Relaxed structures from a DFT study of SiH3(NiPr2) adsorbed on amorphous InGaZnO4 with 6.9 OH per nm²

They can include metastable forms and reference structures, such as a clean host or a free molecule. Learned potentials proposed many of the starting structures, and made any amorphous part.

A slab (C6Ga12H31In12NO55SiZn12), relaxed in r2SCAN+rVV10 with the first 49 atoms held:
130
Lattice="10.829 0 0 0.3179 10.7511 0 0 0 33" pbc="T T F"
H 6.159 1.301 5.038
H 9.985 6.903 5
O 6.706 1.677 5.732
H 1.831 8.44 5.737
O 10.09 6.826 5.95
H 6.772 5.285 6.134
O 8.868 9.608 6.05
O 2.513 8.651 6.381
H 3.297 10.146 6.561
Zn 3.717 7.121 6.902
Zn 6.086 3.032 7.03
O 6.423 4.947 6.963
O 2.601 5.678 7.016
In 7.698 0.346 7.124
Zn 0.766 6.134 7.088
Ga 9.493 8.29 7.071
O 3.888 10.652 7.162
O 5.386 7.717 7.442
O 4.489 2.702 8.114
O 0.259 7.92 8.051
O 1.716 3.176 8.243
Zn 1.709 9.127 8.236
Ga 4.83 9.322 8.173
O 7.258 2.042 8.269
In 2.622 1.39 8.402
H 9.552 5.044 8.396
O 10.501 5.272 8.447
O 8.415 7.617 8.45
O 6.345 10.305 8.376
In 3.377 4.463 8.578
In 6.727 6.307 8.645
O 9.246 10.389 8.787
O 0.994 0.127 8.881
O 3.435 8.629 9.243
In 5.629 1.426 9.6
O 8.09 4.944 9.619
O 4.987 5.459 9.582
Ga 10.218 0.599 9.681
O 9.913 2.411 9.734
Zn 8.079 2.971 9.749
In 10.23 7.105 9.838
In 7.68 9.351 9.783
In 0.573 3.853 9.89
O 3.678 0.929 10.12
O 2.184 5.177 10.183
Zn 4.381 7.154 10.381
O 6.287 7.765 10.385
O 6.467 2.804 10.964
Zn 2.419 8.977 10.968
O 0.566 8.507 10.877
O 6.588 0.077 10.97
O 1.536 2.36 11.118
O 10.398 5.54 11.214
Zn 5.665 4.57 11.302
Ga 8.675 4.982 11.431
O 8.77 8.32 11.434
O 9.959 0.349 11.521
Ga 2.892 1.191 11.861
O 3.298 7.314 11.903
Ga 7.124 7.544 12.087
Ga 10.277 9.341 12.072
O 8.911 3.31 12.201
O 7.18 5.715 12.216
In 2.304 5.423 12.28
O 3.048 10.104 12.328
In 10.755 2.182 12.453
In 6.531 1.266 12.592
O 4.246 4.589 12.665
O 4.449 1.647 12.86
Zn 4.1 8.602 13.149
O 6.002 8.479 13.196
O 1.629 1.337 13.454
O 0.964 4.054 13.534
Ga 4.701 3.228 13.782
O 1.327 6.578 13.831
O 10.819 9.632 13.812
O 6.585 2.949 14.009
Ga 8.389 3.355 13.998
O 7.419 0.042 14.058
Zn 1.904 10.292 14.173
H 1.872 7.253 14.289
O 9.716 2.103 14.439
O 8.396 7.914 14.405
O 9.094 4.918 14.602
Ga 7.047 9.171 14.554
Zn 9.226 0.299 14.715
O 2.916 8.68 14.736
Ga 0.206 5.336 14.753
In 1.524 2.55 15.108
Zn 10.318 8.417 15.206
O 3.609 3.086 15.279
Ga 8.509 6.421 15.505
H 3.378 8.753 15.578
O 10.333 6.688 15.932
O 1.409 0.645 16.011
H 4.61 5.757 15.98
O 6.148 9.056 16.135
H 3.986 3.292 16.185
O 0.859 4.222 16.194
H 5.471 1.583 16.271
O 9.946 10.027 16.337
H 0.624 0.395 16.517
H 6.435 3.905 16.468
H 7.201 1.613 16.6
H 6.071 9.901 16.587
O 7.198 6.303 16.713
H 6.744 7.161 16.75
C 6.219 1.852 17.018
H 0.331 4.245 16.997
H 9.274 9.926 17.016
C 6.166 3.342 17.367
Si 4.354 5.464 17.408
N 4.783 3.781 17.701
H 2.896 5.556 17.667
H 2.878 1.806 17.826
H 6.077 1.228 17.906
H 8.192 3.405 18.099
H 2.151 3.348 18.316
H 5.021 6.46 18.283
C 7.191 3.675 18.448
C 2.835 2.553 18.621
H 7.191 4.741 18.668
C 4.212 3.132 18.917
H 4.876 2.299 19.16
H 7.001 3.108 19.363
H 2.42 2.073 19.51
H 3.46 4.865 19.999
C 4.176 4.05 20.138
H 5.154 4.486 20.339
H 3.861 3.487 21.019

A slab (C6Ga12H31In12NO55SiZn12), relaxed in r2SCAN+rVV10 with the first 49 atoms held:
130
Lattice="10.829 0 0 0.3179 10.7511 0 0 0 33" pbc="T T F"
H 6.159 1.301 5.038
H 9.985 6.903 5
O 6.706 1.677 5.732
H 1.831 8.44 5.737
O 10.09 6.826 5.95
H 6.772 5.285 6.134
O 8.868 9.608 6.05
O 2.513 8.651 6.381
H 3.297 10.146 6.561
Zn 3.717 7.121 6.902
Zn 6.086 3.032 7.03
O 6.423 4.947 6.963
O 2.601 5.678 7.016
In 7.698 0.346 7.124
Zn 0.766 6.134 7.088
Ga 9.493 8.29 7.071
O 3.888 10.652 7.162
O 5.386 7.717 7.442
O 4.489 2.702 8.114
O 0.259 7.92 8.051
O 1.716 3.176 8.243
Zn 1.709 9.127 8.236
Ga 4.83 9.322 8.173
O 7.258 2.042 8.269
In 2.622 1.39 8.402
H 9.552 5.044 8.396
O 10.501 5.272 8.447
O 8.415 7.617 8.45
O 6.345 10.305 8.376
In 3.377 4.463 8.578
In 6.727 6.307 8.645
O 9.246 10.389 8.787
O 0.994 0.127 8.881
O 3.435 8.629 9.243
In 5.629 1.426 9.6
O 8.09 4.944 9.619
O 4.987 5.459 9.582
Ga 10.218 0.599 9.681
O 9.913 2.411 9.734
Zn 8.079 2.971 9.749
In 10.23 7.105 9.838
In 7.68 9.351 9.783
In 0.573 3.853 9.89
O 3.678 0.929 10.12
O 2.184 5.177 10.183
Zn 4.381 7.154 10.381
O 6.287 7.765 10.385
O 6.467 2.804 10.964
Zn 2.419 8.977 10.968
O 0.57 8.502 10.874
O 6.58 0.076 10.968
O 1.543 2.36 11.114
O 10.399 5.536 11.214
Zn 5.683 4.583 11.284
Ga 8.676 4.977 11.437
O 8.774 8.32 11.418
O 9.966 0.345 11.52
Ga 2.896 1.194 11.861
O 3.296 7.321 11.904
Ga 7.133 7.552 12.104
Ga 10.274 9.335 12.064
O 8.901 3.293 12.193
O 7.183 5.719 12.214
In 2.299 5.433 12.275
O 3.05 10.108 12.325
In 10.756 2.182 12.434
In 6.528 1.256 12.595
O 4.26 4.618 12.641
O 4.443 1.656 12.884
Zn 4.106 8.611 13.148
O 6.003 8.506 13.197
O 1.642 1.339 13.453
O 0.945 4.06 13.521
Ga 4.72 3.255 13.748
O 1.335 6.574 13.847
O 10.823 9.607 13.801
O 7.465 0.029 14.02
O 6.587 2.931 14.021
Ga 8.394 3.326 13.997
Zn 1.895 10.281 14.151
H 1.869 7.267 14.293
O 8.383 7.874 14.325
O 9.756 2.1 14.429
O 9.101 4.896 14.565
Ga 7.071 9.176 14.558
Zn 9.261 0.292 14.704
Ga 0.189 5.341 14.745
O 2.911 8.678 14.731
In 1.466 2.55 15.092
O 3.576 3.263 15.24
Zn 10.281 8.385 15.18
Ga 8.448 6.385 15.447
H 3.354 8.758 15.583
H 3.591 4.084 15.746
H 3.965 0.594 15.818
O 10.27 6.665 15.925
O 1.314 0.635 15.983
O 0.949 4.27 16.189
O 6.302 9.056 16.185
O 9.939 9.986 16.317
H 5.651 2.241 16.432
H 0.533 0.38 16.496
H 7.761 1.12 16.487
O 7.048 6.144 16.526
H 6.63 7.008 16.671
H 6.283 9.892 16.686
H 8.01 2.84 16.856
H 0.468 4.312 17.02
H 9.249 9.913 16.982
C 7.576 1.904 17.223
Si 3.829 0.602 17.293
C 6.076 2.063 17.427
H 2.958 1.725 17.742
H 6.161 4.19 17.809
H 3.608 10.064 17.789
N 5.455 0.801 17.903
H 8.097 1.645 18.149
C 5.764 3.29 18.285
H 4.687 3.414 18.415
H 7.332 9.46 18.726
H 5.649 9.063 19.048
C 5.794 0.416 19.293
H 6.218 3.21 19.276
C 6.483 9.69 19.372
H 6.68 0.995 19.57
H 3.807 0.138 20.131
C 4.697 0.748 20.307
H 4.408 1.798 20.255
H 6.741 9.412 20.396
H 5.041 0.537 21.322

A slab (C6Ga12H31In12NO55SiZn12), relaxed in r2SCAN+rVV10 with the first 49 atoms held:
130
Lattice="10.829 0 0 0.3179 10.7511 0 0 0 33" pbc="T T F"
H 6.159 1.301 5.038
H 9.985 6.903 5
O 6.706 1.677 5.732
H 1.831 8.44 5.737
O 10.09 6.826 5.95
H 6.772 5.285 6.134
O 8.868 9.608 6.05
O 2.513 8.651 6.381
H 3.297 10.146 6.561
Zn 3.717 7.121 6.902
Zn 6.086 3.032 7.03
O 6.423 4.947 6.963
O 2.601 5.678 7.016
In 7.698 0.346 7.124
Zn 0.766 6.134 7.088
Ga 9.493 8.29 7.071
O 3.888 10.652 7.162
O 5.386 7.717 7.442
O 4.489 2.702 8.114
O 0.259 7.92 8.051
O 1.716 3.176 8.243
Zn 1.709 9.127 8.236
Ga 4.83 9.322 8.173
O 7.258 2.042 8.269
In 2.622 1.39 8.402
H 9.552 5.044 8.396
O 10.501 5.272 8.447
O 8.415 7.617 8.45
O 6.345 10.305 8.376
In 3.377 4.463 8.578
In 6.727 6.307 8.645
O 9.246 10.389 8.787
O 0.994 0.127 8.881
O 3.435 8.629 9.243
In 5.629 1.426 9.6
O 8.09 4.944 9.619
O 4.987 5.459 9.582
Ga 10.218 0.599 9.681
O 9.913 2.411 9.734
Zn 8.079 2.971 9.749
In 10.23 7.105 9.838
In 7.68 9.351 9.783
In 0.573 3.853 9.89
O 3.678 0.929 10.12
O 2.184 5.177 10.183
Zn 4.381 7.154 10.381
O 6.287 7.765 10.385
O 6.467 2.804 10.964
Zn 2.419 8.977 10.968
O 0.555 8.512 10.883
O 6.564 0.06 10.969
O 1.542 2.363 11.121
O 10.402 5.543 11.209
Zn 5.67 4.57 11.292
Ga 8.684 4.979 11.431
O 9.966 0.342 11.526
O 8.755 8.315 11.485
Ga 2.898 1.186 11.868
O 3.304 7.317 11.905
Ga 7.097 7.529 12.057
Ga 10.28 9.34 12.103
O 8.919 3.311 12.197
O 7.187 5.707 12.213
In 2.305 5.431 12.288
O 3.067 10.1 12.32
In 10.762 2.181 12.456
In 6.558 1.259 12.586
O 4.281 4.63 12.686
O 4.461 1.658 12.86
Zn 4.094 8.613 13.175
O 6.005 8.325 13.272
O 1.636 1.323 13.454
O 0.963 4.067 13.536
Ga 4.758 3.238 13.761
O 1.314 6.593 13.822
O 10.782 9.586 13.859
O 6.622 2.912 13.994
Ga 8.418 3.383 14.002
O 7.785 10.731 13.98
Zn 1.886 10.291 14.216
H 1.835 7.282 14.286
O 9.733 2.112 14.431
O 9.112 4.959 14.597
Ga 6.91 9.241 14.621
Zn 9.226 0.304 14.713
H 6.005 6.159 14.676
O 2.894 8.685 14.744
Ga 0.19 5.378 14.761
O 8.236 8.038 14.999
In 1.539 2.576 15.087
O 3.663 3.117 15.271
Zn 10.206 8.452 15.347
O 6.497 5.763 15.408
H 3.443 8.831 15.528
Ga 8.394 6.317 15.7
O 5.564 9.655 15.773
H 5.459 10.607 15.863
O 1.447 0.703 16.026
H 3.868 3.773 15.955
O 10.3 6.676 15.97
H 7.376 3.737 16.139
O 0.983 4.291 16.172
O 10.062 10.162 16.392
H 0.641 0.452 16.502
H 4.934 7.043 16.652
H 8.477 2.66 17.014
H 5.095 4.558 16.972
C 7.681 3.399 17.126
H 0.616 4.385 17.055
Si 5.758 5.893 17.13
H 9.43 10.139 17.116
H 7.994 8.663 17.31
H 6.808 2.899 17.548
N 7.642 5.904 17.566
H 6.377 8.32 17.901
C 8.149 4.546 18.027
H 9.241 4.616 17.955
H 10.022 7.252 18.14
C 7.432 8.309 18.177
H 5.415 6.052 18.607
C 7.927 6.942 18.619
C 9.4 7.025 19.007
H 7.565 9.02 18.994
C 7.777 4.195 19.467
H 9.778 6.109 19.459
H 7.334 6.655 19.493
H 6.693 4.202 19.593
H 8.133 3.183 19.67
H 9.519 7.82 19.746
H 8.217 4.856 20.211

A slab (C6Ga12H31In12NO55SiZn12), relaxed in r2SCAN+rVV10 with the first 49 atoms held:
130
Lattice="10.829 0 0 0.3179 10.7511 0 0 0 33" pbc="T T F"
H 6.159 1.301 5.038
H 9.985 6.903 5
O 6.706 1.677 5.732
H 1.831 8.44 5.737
O 10.09 6.826 5.95
H 6.772 5.285 6.134
O 8.868 9.608 6.05
O 2.513 8.651 6.381
H 3.297 10.146 6.561
Zn 3.717 7.121 6.902
Zn 6.086 3.032 7.03
O 6.423 4.947 6.963
O 2.601 5.678 7.016
In 7.698 0.346 7.124
Zn 0.766 6.134 7.088
Ga 9.493 8.29 7.071
O 3.888 10.652 7.162
O 5.386 7.717 7.442
O 4.489 2.702 8.114
O 0.259 7.92 8.051
O 1.716 3.176 8.243
Zn 1.709 9.127 8.236
Ga 4.83 9.322 8.173
O 7.258 2.042 8.269
In 2.622 1.39 8.402
H 9.552 5.044 8.396
O 10.501 5.272 8.447
O 8.415 7.617 8.45
O 6.345 10.305 8.376
In 3.377 4.463 8.578
In 6.727 6.307 8.645
O 9.246 10.389 8.787
O 0.994 0.127 8.881
O 3.435 8.629 9.243
In 5.629 1.426 9.6
O 8.09 4.944 9.619
O 4.987 5.459 9.582
Ga 10.218 0.599 9.681
O 9.913 2.411 9.734
Zn 8.079 2.971 9.749
In 10.23 7.105 9.838
In 7.68 9.351 9.783
In 0.573 3.853 9.89
O 3.678 0.929 10.12
O 2.184 5.177 10.183
Zn 4.381 7.154 10.381
O 6.287 7.765 10.385
O 6.467 2.804 10.964
Zn 2.419 8.977 10.968
O 0.569 8.502 10.88
O 6.581 0.075 10.968
O 1.541 2.358 11.116
O 10.399 5.535 11.212
Zn 5.68 4.58 11.284
Ga 8.677 4.977 11.438
O 8.771 8.323 11.423
O 9.968 0.345 11.521
Ga 2.895 1.196 11.862
O 3.297 7.32 11.905
Ga 7.13 7.551 12.101
Ga 10.275 9.336 12.071
O 8.905 3.292 12.191
O 7.181 5.718 12.212
In 2.302 5.428 12.277
O 3.039 10.11 12.329
In 10.757 2.18 12.442
In 6.527 1.259 12.59
O 4.258 4.609 12.64
O 4.444 1.654 12.877
Zn 4.098 8.615 13.143
O 5.996 8.507 13.195
O 1.645 1.349 13.461
O 0.959 4.061 13.529
Ga 4.729 3.251 13.75
O 1.312 6.585 13.824
O 10.808 9.621 13.814
O 7.433 0.04 14.039
O 6.591 2.936 14.008
Ga 8.395 3.335 13.995
Zn 1.877 10.295 14.159
H 1.847 7.279 14.267
O 8.383 7.872 14.32
O 9.743 2.099 14.43
O 9.11 4.914 14.531
Ga 7.078 9.166 14.547
Zn 9.229 0.304 14.729
Ga 0.193 5.346 14.742
O 2.893 8.685 14.723
In 1.489 2.564 15.102
O 3.594 3.216 15.236
Zn 10.267 8.399 15.193
Ga 8.454 6.381 15.441
H 3.283 8.712 15.602
O 10.27 6.671 15.925
O 1.344 0.647 15.989
H 3.825 3.787 15.979
H 4.402 0.653 16.222
O 0.913 4.263 16.199
O 6.419 9.012 16.233
O 9.842 9.983 16.333
H 7.221 3.6 16.468
O 7.043 6.154 16.51
H 5.845 9.74 16.491
H 0.593 0.411 16.55
H 6.625 7.02 16.638
H 6.765 1.147 16.729
H 8.676 2.595 16.737
H 9.086 9.858 16.916
H 0.394 4.29 17.008
C 7.75 2.971 17.185
Si 4.185 1.192 17.595
C 6.874 1.795 17.611
H 5.243 4.889 17.587
H 2.943 1.991 17.705
N 5.511 2.217 17.968
H 8.031 3.608 18.027
H 3.661 4.266 18.154
H 8.568 0.71 18.438
C 4.69 4.501 18.445
H 4.327 10.747 18.48
C 7.549 0.988 18.721
H 6.988 0.077 18.944
C 5.383 3.259 19.005
H 4.639 5.294 19.196
H 6.397 3.551 19.288
H 7.616 1.579 19.638
H 3.648 2.484 20.067
C 4.689 2.752 20.269
H 5.194 1.87 20.666
H 4.682 3.525 21.041
